Relaxed structures from a DFT study of H2O adsorbed on Mo(110) precovered with 2.3 (Cp) per nm²

They can include metastable forms and reference structures, such as a clean host or a free molecule. Learned potentials proposed many of the starting structures, and made any amorphous part.

A slab (C20H22Mo100O), relaxed in rev-vdW-DF2 with the first 50 atoms held:
143
Lattice="13.6343 0 0 -4.5448 12.8545 0 0 0 22.5" pbc="T T F"
Mo 0 0 6
Mo 2.727 0 6
Mo 5.454 0 6
Mo 8.181 0 6
Mo 10.907 0 6
Mo -0.909 2.571 6
Mo 1.818 2.571 6
Mo 4.545 2.571 6
Mo 7.272 2.571 6
Mo 9.998 2.571 6
Mo -1.818 5.142 6
Mo 0.909 5.142 6
Mo 3.636 5.142 6
Mo 6.363 5.142 6
Mo 9.089 5.142 6
Mo -2.727 7.713 6
Mo 0 7.713 6
Mo 2.727 7.713 6
Mo 5.454 7.713 6
Mo 8.181 7.713 6
Mo -3.636 10.284 6
Mo -0.909 10.284 6
Mo 1.818 10.284 6
Mo 4.545 10.284 6
Mo 7.272 10.284 6
Mo 0.909 1.286 8.226
Mo 3.636 1.286 8.226
Mo 6.363 1.286 8.226
Mo 9.089 1.286 8.226
Mo 11.816 1.286 8.226
Mo 0 3.856 8.226
Mo 2.727 3.856 8.226
Mo 5.454 3.856 8.226
Mo 8.181 3.856 8.226
Mo 10.907 3.856 8.226
Mo -0.909 6.427 8.226
Mo 1.818 6.427 8.226
Mo 4.545 6.427 8.226
Mo 7.272 6.427 8.226
Mo 9.999 6.427 8.226
Mo -1.818 8.998 8.226
Mo 0.909 8.998 8.226
Mo 3.636 8.998 8.226
Mo 6.363 8.998 8.226
Mo 9.089 8.998 8.226
Mo -2.727 11.569 8.226
Mo 0 11.569 8.226
Mo 2.727 11.569 8.226
Mo 5.454 11.569 8.226
Mo 8.181 11.569 8.226
Mo 2.746 0 10.432
Mo 10.919 0.004 10.43
Mo 7.262 2.559 10.444
Mo 12.694 2.569 10.43
Mo 0.9 5.12 10.438
Mo 9.093 5.16 10.441
Mo -2.694 7.711 10.446
Mo 2.722 7.702 10.405
Mo 4.537 10.263 10.445
Mo 5.465 0.011 10.466
Mo 1.816 2.56 10.464
Mo 4.53 2.589 10.454
Mo 9.974 2.579 10.472
Mo 6.383 5.125 10.456
Mo 11.815 5.139 10.454
Mo 3.629 5.155 10.457
Mo 0.011 7.718 10.468
Mo 5.471 7.695 10.465
Mo 8.18 7.725 10.461
Mo -3.622 10.264 10.457
Mo -0.93 10.302 10.455
Mo 1.799 10.289 10.46
Mo 7.26 10.297 10.474
Mo -4.524 12.837 10.476
Mo 3.657 12.836 10.473
Mo 6.382 1.282 12.547
Mo 9.091 1.266 12.544
Mo 5.43 3.861 12.546
Mo 4.6 6.41 12.536
Mo 0.891 9.048 12.529
Mo 9.077 9.02 12.546
Mo 0.85 1.278 12.566
Mo 11.816 1.286 12.553
Mo 0.011 3.879 12.627
Mo 9.981 6.385 12.617
Mo -1.808 8.968 12.622
Mo 3.666 9.024 12.582
Mo 8.205 11.554 12.565
Mo 3.631 1.316 12.684
Mo 8.146 3.824 12.7
Mo 2.683 3.872 12.684
Mo 10.865 3.873 12.674
Mo -0.862 6.383 12.654
Mo 7.314 6.438 12.721
Mo 1.863 6.473 12.656
Mo 6.333 8.978 12.714
Mo 2.75 11.511 12.71
Mo -2.696 11.593 12.737
Mo 0.03 11.595 12.694
Mo 5.49 11.594 12.716
C 1.922 0.478 14.591
C 1.19 4.181 14.636
C -0.047 5.049 14.634
C 4.722 9.238 14.638
C 3.492 10.113 14.64
C 9.609 3.871 14.745
C 2.345 5.11 14.724
C 7.686 5.198 14.741
C 10.079 5.278 14.659
C 8.838 6.136 14.651
C 0.432 6.456 14.714
C 4.211 0.056 14.789
C 3.231 1.142 14.808
H -2.666 8.008 14.776
C 5.883 10.154 14.759
C 3.978 11.509 14.765
C -1.05 11.631 14.817
H 0.988 0.994 14.894
C 8.177 3.851 14.934
C 1.865 6.463 14.897
C -2.498 11.888 14.883
O -2.085 8.777 15.005
C 5.413 11.508 14.951
H 10.232 3.066 15.149
H 3.313 4.811 15.136
H -0.175 7.268 15.126
H -2.708 9.534 15.086
H 5.205 0.168 15.226
H 6.72 5.497 15.158
H 4.705 8.322 15.239
H 2.632 9.793 15.238
H 6.843 9.836 15.177
H 3.367 12.31 15.194
H 1.18 3.293 15.275
H -0.869 4.738 15.286
H 10.903 5.583 15.313
H 8.825 7.027 15.29
H -0.608 10.737 15.26
H 7.625 3.053 15.426
H 2.425 7.264 15.376
H 3.351 2.014 15.454
H 5.974 12.293 15.454
H -3.153 11.41 15.62

A slab (C20H22Mo100O), relaxed in rev-vdW-DF2 with the first 50 atoms held:
143
Lattice="13.6343 0 0 -4.5448 12.8545 0 0 0 22.5" pbc="T T F"
Mo 0 0 6
Mo 2.727 0 6
Mo 5.454 0 6
Mo 8.181 0 6
Mo 10.907 0 6
Mo -0.909 2.571 6
Mo 1.818 2.571 6
Mo 4.545 2.571 6
Mo 7.272 2.571 6
Mo 9.998 2.571 6
Mo -1.818 5.142 6
Mo 0.909 5.142 6
Mo 3.636 5.142 6
Mo 6.363 5.142 6
Mo 9.089 5.142 6
Mo -2.727 7.713 6
Mo 0 7.713 6
Mo 2.727 7.713 6
Mo 5.454 7.713 6
Mo 8.181 7.713 6
Mo -3.636 10.284 6
Mo -0.909 10.284 6
Mo 1.818 10.284 6
Mo 4.545 10.284 6
Mo 7.272 10.284 6
Mo 0.909 1.286 8.226
Mo 3.636 1.286 8.226
Mo 6.363 1.286 8.226
Mo 9.089 1.286 8.226
Mo 11.816 1.286 8.226
Mo 0 3.856 8.226
Mo 2.727 3.856 8.226
Mo 5.454 3.856 8.226
Mo 8.181 3.856 8.226
Mo 10.907 3.856 8.226
Mo -0.909 6.427 8.226
Mo 1.818 6.427 8.226
Mo 4.545 6.427 8.226
Mo 7.272 6.427 8.226
Mo 9.999 6.427 8.226
Mo -1.818 8.998 8.226
Mo 0.909 8.998 8.226
Mo 3.636 8.998 8.226
Mo 6.363 8.998 8.226
Mo 9.089 8.998 8.226
Mo -2.727 11.569 8.226
Mo 0 11.569 8.226
Mo 2.727 11.569 8.226
Mo 5.454 11.569 8.226
Mo 8.181 11.569 8.226
Mo 2.744 0.012 10.442
Mo 10.911 0.005 10.427
Mo 4.533 2.6 10.436
Mo 7.264 2.562 10.439
Mo 0.896 5.121 10.437
Mo 9.097 5.163 10.443
Mo -2.696 7.711 10.44
Mo 2.72 7.702 10.407
Mo 4.532 10.264 10.442
Mo 9.992 10.274 10.441
Mo 5.47 0.005 10.46
Mo 1.811 2.573 10.459
Mo 9.99 2.571 10.478
Mo 12.715 2.556 10.463
Mo -1.811 5.135 10.458
Mo 6.382 5.129 10.452
Mo 3.626 5.161 10.46
Mo 0.021 7.71 10.46
Mo 5.471 7.697 10.461
Mo 8.18 7.729 10.464
Mo -0.931 10.299 10.454
Mo 1.797 10.292 10.457
Mo 7.25 10.296 10.476
Mo -4.541 12.848 10.485
Mo 3.658 12.837 10.476
Mo 6.375 1.282 12.547
Mo 9.073 1.271 12.535
Mo 5.421 3.853 12.543
Mo 4.606 6.411 12.534
Mo -1.814 8.965 12.545
Mo 0.874 9.046 12.531
Mo 8.171 11.552 12.537
Mo 3.62 1.278 12.613
Mo 11.806 1.286 12.626
Mo 0.029 3.886 12.641
Mo 9.993 6.406 12.62
Mo 3.656 9.021 12.573
Mo 9.08 9.011 12.555
Mo 0.961 1.253 12.673
Mo 8.14 3.83 12.691
Mo 2.694 3.892 12.672
Mo 10.862 3.904 12.66
Mo -0.863 6.404 12.673
Mo 7.314 6.438 12.712
Mo 1.851 6.476 12.661
Mo 6.325 8.986 12.717
Mo -2.738 11.528 12.708
Mo 2.724 11.525 12.707
Mo 0.002 11.611 12.702
Mo 5.469 11.589 12.718
C 3.817 0.119 14.637
C 10.08 5.259 14.644
C 8.857 6.142 14.643
C 4.709 9.221 14.637
C 3.469 10.078 14.633
C 2.587 0.988 14.659
C 9.586 3.861 14.74
C 1.183 4.204 14.651
C -0.055 5.067 14.652
C 2.339 5.138 14.715
C 7.69 5.229 14.743
C 0.423 6.474 14.717
C -1.206 11.572 14.741
C 1.431 0.062 14.762
H 12.627 2.108 14.814
C 5.859 10.152 14.761
C 3.933 11.482 14.753
C 8.155 3.873 14.929
C 1.858 6.49 14.895
C 5.369 11.503 14.945
C -2.638 11.562 14.939
O 11.851 1.521 15.023
H 10.187 3.046 15.149
H 3.312 4.841 15.118
H -0.192 7.286 15.12
H -0.587 10.766 15.146
H 4.68 0.438 15.23
H 6.727 5.547 15.155
H 4.701 8.303 15.234
H 2.608 9.749 15.225
H 6.816 9.845 15.195
H 3.309 12.273 15.181
H 0.507 0.362 15.259
H 12.23 0.655 15.271
H 2.613 1.876 15.297
H 1.188 3.337 15.321
H -0.873 4.767 15.316
H 10.915 5.567 15.279
H 8.881 7.048 15.256
H 7.585 3.08 15.408
H 2.416 7.289 15.381
H -3.189 10.771 15.444
H 5.883 12.283 15.503

A slab (C20H22Mo100O), relaxed in rev-vdW-DF2 with the first 50 atoms held:
143
Lattice="13.6343 0 0 -4.5448 12.8545 0 0 0 22.5" pbc="T T F"
Mo 0 0 6
Mo 2.727 0 6
Mo 5.454 0 6
Mo 8.181 0 6
Mo 10.907 0 6
Mo -0.909 2.571 6
Mo 1.818 2.571 6
Mo 4.545 2.571 6
Mo 7.272 2.571 6
Mo 9.998 2.571 6
Mo -1.818 5.142 6
Mo 0.909 5.142 6
Mo 3.636 5.142 6
Mo 6.363 5.142 6
Mo 9.089 5.142 6
Mo -2.727 7.713 6
Mo 0 7.713 6
Mo 2.727 7.713 6
Mo 5.454 7.713 6
Mo 8.181 7.713 6
Mo -3.636 10.284 6
Mo -0.909 10.284 6
Mo 1.818 10.284 6
Mo 4.545 10.284 6
Mo 7.272 10.284 6
Mo 0.909 1.286 8.226
Mo 3.636 1.286 8.226
Mo 6.363 1.286 8.226
Mo 9.089 1.286 8.226
Mo 11.816 1.286 8.226
Mo 0 3.856 8.226
Mo 2.727 3.856 8.226
Mo 5.454 3.856 8.226
Mo 8.181 3.856 8.226
Mo 10.907 3.856 8.226
Mo -0.909 6.427 8.226
Mo 1.818 6.427 8.226
Mo 4.545 6.427 8.226
Mo 7.272 6.427 8.226
Mo 9.999 6.427 8.226
Mo -1.818 8.998 8.226
Mo 0.909 8.998 8.226
Mo 3.636 8.998 8.226
Mo 6.363 8.998 8.226
Mo 9.089 8.998 8.226
Mo -2.727 11.569 8.226
Mo 0 11.569 8.226
Mo 2.727 11.569 8.226
Mo 5.454 11.569 8.226
Mo 8.181 11.569 8.226
Mo 10.908 0.014 10.436
Mo 4.537 2.562 10.407
Mo 7.269 2.569 10.445
Mo 6.345 5.136 10.442
Mo 11.816 5.134 10.434
Mo 0.887 5.156 10.45
Mo 0.018 7.725 10.45
Mo 8.183 7.719 10.422
Mo -3.627 10.256 10.43
Mo -0.907 10.282 10.447
Mo 1.822 10.294 10.447
Mo 4.537 10.289 10.429
Mo -1.831 12.839 10.434
Mo 3.655 12.848 10.435
Mo 5.455 0.007 10.474
Mo -0.892 2.556 10.471
Mo 1.832 2.566 10.468
Mo 9.999 2.577 10.473
Mo 3.609 5.152 10.463
Mo 9.067 5.152 10.481
Mo -2.713 7.694 10.467
Mo 2.736 7.714 10.465
Mo 5.452 7.715 10.486
Mo 7.263 10.303 10.468
Mo 9.079 12.848 10.467
Mo 6.423 1.296 12.544
Mo 2.676 3.903 12.541
Mo 10.906 3.857 12.549
Mo 9.981 6.42 12.547
Mo 9.101 9.01 12.548
Mo 9.062 1.324 12.557
Mo 0.009 3.831 12.573
Mo 5.468 3.886 12.568
Mo 0.872 8.969 12.598
Mo 6.427 9.013 12.565
Mo -2.708 11.586 12.615
Mo 8.183 11.587 12.558
Mo 0.937 1.267 12.695
Mo 3.668 1.333 12.673
Mo 11.826 1.255 12.665
Mo 8.139 3.844 12.725
Mo -0.943 6.379 12.692
Mo 4.535 6.392 12.693
Mo 1.796 6.459 12.708
Mo 7.285 6.465 12.718
Mo -1.789 8.97 12.663
Mo 3.665 9.044 12.683
Mo -0.036 11.605 12.652
Mo 2.732 11.591 12.653
Mo 5.447 11.579 12.679
C 6.538 4.057 14.64
C 5.302 4.918 14.626
C 0.996 7.799 14.641
C -0.21 8.704 14.638
C 5.401 9.864 14.625
C -1.636 11.884 14.643
C -2.843 12.785 14.643
C 2.223 1.318 14.731
C 5.771 6.321 14.747
C -1.392 7.811 14.732
C -0.451 12.776 14.72
C 7.687 4.98 14.774
C 0.479 6.416 14.755
C 4.035 9.337 14.816
C 3.169 10.524 14.767
C 4.022 11.72 14.797
C 3.659 1.289 14.903
C -0.952 6.45 14.934
H 6.29 9.264 14.904
C 5.413 11.308 14.857
O 11.684 1.477 15.029
H 10.773 1.859 15.027
H 12.274 2.269 15.033
C 7.204 6.331 14.95
H 1.635 2.141 15.146
H -2.358 8.144 15.127
H 0.511 12.449 15.131
H 6.524 3.131 15.224
H 4.438 4.594 15.218
H 8.646 4.671 15.203
H 1.075 5.595 15.164
H 5.147 7.102 15.185
H 2.178 10.514 15.226
H 3.679 12.678 15.191
H 1.847 8.092 15.259
H -0.169 9.593 15.277
H -1.674 10.995 15.28
H -3.701 12.495 15.257
H 4.237 2.063 15.406
H -1.542 5.666 15.404
H 6.197 11.858 15.377
H 7.753 7.121 15.46
H 3.819 8.513 15.503

A slab (C20H22Mo100O), relaxed in rev-vdW-DF2 with the first 50 atoms held:
143
Lattice="13.6343 0 0 -4.5448 12.8545 0 0 0 22.5" pbc="T T F"
Mo 0 0 6
Mo 2.727 0 6
Mo 5.454 0 6
Mo 8.181 0 6
Mo 10.907 0 6
Mo -0.909 2.571 6
Mo 1.818 2.571 6
Mo 4.545 2.571 6
Mo 7.272 2.571 6
Mo 9.998 2.571 6
Mo -1.818 5.142 6
Mo 0.909 5.142 6
Mo 3.636 5.142 6
Mo 6.363 5.142 6
Mo 9.089 5.142 6
Mo -2.727 7.713 6
Mo 0 7.713 6
Mo 2.727 7.713 6
Mo 5.454 7.713 6
Mo 8.181 7.713 6
Mo -3.636 10.284 6
Mo -0.909 10.284 6
Mo 1.818 10.284 6
Mo 4.545 10.284 6
Mo 7.272 10.284 6
Mo 0.909 1.286 8.226
Mo 3.636 1.286 8.226
Mo 6.363 1.286 8.226
Mo 9.089 1.286 8.226
Mo 11.816 1.286 8.226
Mo 0 3.856 8.226
Mo 2.727 3.856 8.226
Mo 5.454 3.856 8.226
Mo 8.181 3.856 8.226
Mo 10.907 3.856 8.226
Mo -0.909 6.427 8.226
Mo 1.818 6.427 8.226
Mo 4.545 6.427 8.226
Mo 7.272 6.427 8.226
Mo 9.999 6.427 8.226
Mo -1.818 8.998 8.226
Mo 0.909 8.998 8.226
Mo 3.636 8.998 8.226
Mo 6.363 8.998 8.226
Mo 9.089 8.998 8.226
Mo -2.727 11.569 8.226
Mo 0 11.569 8.226
Mo 2.727 11.569 8.226
Mo 5.454 11.569 8.226
Mo 8.181 11.569 8.226
Mo 2.745 0.012 10.445
Mo 10.912 0.006 10.424
Mo 4.531 2.6 10.438
Mo 7.262 2.562 10.443
Mo 0.895 5.122 10.438
Mo 9.095 5.163 10.446
Mo -2.695 7.709 10.438
Mo 2.721 7.704 10.41
Mo 4.531 10.264 10.448
Mo 9.993 10.271 10.443
Mo 5.469 0.006 10.465
Mo 1.809 2.572 10.462
Mo 9.978 2.58 10.475
Mo 12.714 2.555 10.456
Mo -1.815 5.134 10.462
Mo 6.383 5.129 10.454
Mo 3.626 5.16 10.46
Mo 0.021 7.71 10.46
Mo 5.469 7.697 10.463
Mo 8.181 7.729 10.465
Mo -0.928 10.298 10.454
Mo 1.798 10.293 10.463
Mo 7.252 10.296 10.474
Mo -4.529 12.838 10.475
Mo 3.654 12.84 10.474
Mo 9.086 1.275 12.542
Mo 11.811 1.278 12.547
Mo 5.417 3.852 12.544
Mo 4.603 6.412 12.535
Mo -1.81 8.962 12.545
Mo 0.875 9.048 12.534
Mo 8.172 11.562 12.542
Mo 3.61 1.274 12.621
Mo 6.373 1.282 12.55
Mo 0.015 3.878 12.645
Mo 9.996 6.399 12.621
Mo 3.66 9.033 12.586
Mo 9.083 9.007 12.55
Mo 0.946 1.25 12.68
Mo 8.143 3.829 12.697
Mo 2.688 3.888 12.671
Mo 10.862 3.88 12.68
Mo -0.866 6.401 12.671
Mo 7.312 6.434 12.711
Mo 1.855 6.479 12.659
Mo 6.326 8.984 12.713
Mo -2.74 11.524 12.698
Mo 2.726 11.53 12.713
Mo -0.007 11.61 12.711
Mo 5.478 11.603 12.704
C 3.749 0.109 14.644
C 1.175 4.212 14.644
C -0.058 5.085 14.644
C 8.85 6.142 14.644
C 4.746 9.26 14.637
C 3.513 10.132 14.637
C 2.513 0.972 14.653
C 2.336 5.137 14.717
C 7.688 5.224 14.744
C 10.076 5.265 14.654
C 0.43 6.487 14.717
C -1.272 11.562 14.744
C 1.357 0.047 14.757
C 9.591 3.867 14.757
C 5.903 10.182 14.755
C 3.996 11.53 14.755
C 8.159 3.871 14.936
C 1.864 6.491 14.897
C 5.43 11.535 14.944
C -2.705 11.553 14.936
H 12.502 2.257 15.021
H 3.307 4.832 15.117
H -0.18 7.302 15.119
H 0.392 0.352 15.173
H 10.202 3.059 15.173
H 6.722 5.538 15.152
H 4.731 8.349 15.244
H 2.658 9.814 15.244
H 6.865 9.868 15.174
H -0.653 10.756 15.152
H 3.38 12.333 15.174
H 4.601 0.43 15.252
H 2.532 1.865 15.284
H 1.169 3.335 15.3
H -0.883 4.789 15.299
H 10.912 5.582 15.285
H 8.867 7.052 15.252
H 7.591 3.077 15.417
H 2.429 7.289 15.377
H -3.263 10.753 15.418
H 5.992 12.331 15.431
O 12.24 1.892 15.905
H 12.66 2.484 16.552
